Relaxed structures from a DFT study of these cases:
- an inhibitor layer of benzotriazole (bound by benzotriazole → C6H5N3*) on bare Ru(0001)
- a full inhibitor layer of benzotriazole (bound by benzotriazole → C6H5N3*) on bare Ru(0001)

They can include metastable forms and reference structures, such as a clean host or a free molecule. Learned potentials proposed many of the starting structures, and made any amorphous part.

A slab (C12H10N6Ru100), relaxed in r2SCAN+rVV10 with the first 50 atoms held:
128
Lattice="13.485 0 0 -6.7425 11.6784 0 0 0 27.5" pbc="T T F"
Ru 0 1.557 6
Ru 2.697 1.557 6
Ru 5.394 1.557 6
Ru 8.091 1.557 6
Ru 10.788 1.557 6
Ru -1.349 3.893 6
Ru 1.348 3.893 6
Ru 4.045 3.893 6
Ru 6.742 3.893 6
Ru 9.439 3.893 6
Ru -2.697 6.229 6
Ru 0 6.229 6
Ru 2.697 6.229 6
Ru 5.394 6.229 6
Ru 8.091 6.229 6
Ru -4.046 8.564 6
Ru -1.349 8.564 6
Ru 1.348 8.564 6
Ru 4.045 8.564 6
Ru 6.742 8.564 6
Ru -5.394 10.9 6
Ru -2.697 10.9 6
Ru 0 10.9 6
Ru 2.697 10.9 6
Ru 5.394 10.9 6
Ru 1.348 0.779 8.126
Ru 4.045 0.779 8.126
Ru 6.742 0.779 8.126
Ru 9.439 0.779 8.126
Ru 12.136 0.779 8.126
Ru 0 3.114 8.126
Ru 2.697 3.114 8.126
Ru 5.394 3.114 8.126
Ru 8.091 3.114 8.126
Ru 10.788 3.114 8.126
Ru -1.349 5.45 8.126
Ru 1.348 5.45 8.126
Ru 4.045 5.45 8.126
Ru 6.742 5.45 8.126
Ru 9.439 5.45 8.126
Ru -2.697 7.786 8.126
Ru 0 7.786 8.126
Ru 2.697 7.786 8.126
Ru 5.394 7.786 8.126
Ru 8.091 7.786 8.126
Ru -4.046 10.121 8.126
Ru -1.349 10.121 8.126
Ru 1.348 10.121 8.126
Ru 4.045 10.121 8.126
Ru 6.742 10.121 8.126
Ru 5.398 1.556 10.239
Ru 10.796 1.56 10.233
Ru -1.315 3.903 10.216
Ru 6.732 3.891 10.245
Ru 9.438 3.869 10.239
Ru -2.667 6.233 10.244
Ru 2.706 6.208 10.249
Ru 8.063 6.247 10.21
Ru 1.348 8.525 10.219
Ru 4.076 8.571 10.217
Ru -0.035 10.924 10.23
Ru 2.742 10.915 10.222
Ru 0.026 1.58 10.271
Ru 2.7 1.563 10.255
Ru 8.075 1.566 10.276
Ru 1.347 3.875 10.267
Ru 4.048 3.885 10.251
Ru -0.004 6.222 10.264
Ru 5.397 6.253 10.275
Ru -4.048 8.578 10.261
Ru -1.359 8.572 10.256
Ru 6.733 8.561 10.269
Ru -5.385 10.906 10.256
Ru -2.701 10.906 10.252
Ru 5.404 10.888 10.265
Ru 9.406 5.48 12.243
Ru 1.36 10.128 12.188
Ru 1.365 0.784 12.314
Ru 4.04 0.795 12.294
Ru 9.481 0.777 12.288
Ru 12.196 0.76 12.281
Ru 2.695 3.127 12.316
Ru 5.379 3.082 12.296
Ru 10.782 3.067 12.29
Ru 1.404 5.444 12.295
Ru 4.039 5.38 12.29
Ru 2.657 7.732 12.3
Ru -2.695 7.764 12.336
Ru 0.024 7.821 12.343
Ru 8.063 7.829 12.315
Ru -4.058 10.125 12.303
Ru 6.812 10.147 12.305
Ru 6.787 0.744 12.389
Ru 0.066 3.081 12.41
Ru 8.086 3.126 12.412
Ru 6.732 5.469 12.359
Ru 5.369 7.809 12.405
Ru -1.359 10.152 12.402
Ru -1.352 5.566 12.464
Ru 4.039 10.247 12.47
N -1.348 3.932 13.583
N 3.902 8.649 13.625
N 3.024 11.301 14.022
N -2.417 6.498 14.069
C 1.774 10.643 14.245
N 11.098 3.447 14.344
C 9.947 4.24 14.346
C 9.907 5.69 14.285
C 8.594 6.303 14.281
N 2.786 8.299 14.34
C 1.689 9.21 14.311
C 0.377 8.548 14.427
C 0.566 11.497 14.383
C 8.709 3.476 14.533
C 7.365 5.562 14.484
H 8.578 7.387 14.477
C -0.794 9.403 14.548
C -0.708 10.815 14.54
C 7.457 4.135 14.596
H 3.537 11.603 14.848
H -1.878 6.712 14.906
H -1.704 8.962 14.935
H 7.447 0.731 14.965
H 8.83 2.487 14.958
H 6.596 3.591 14.969
H 6.533 6.072 14.957
H 0.388 7.62 14.997
H -1.535 11.38 14.953
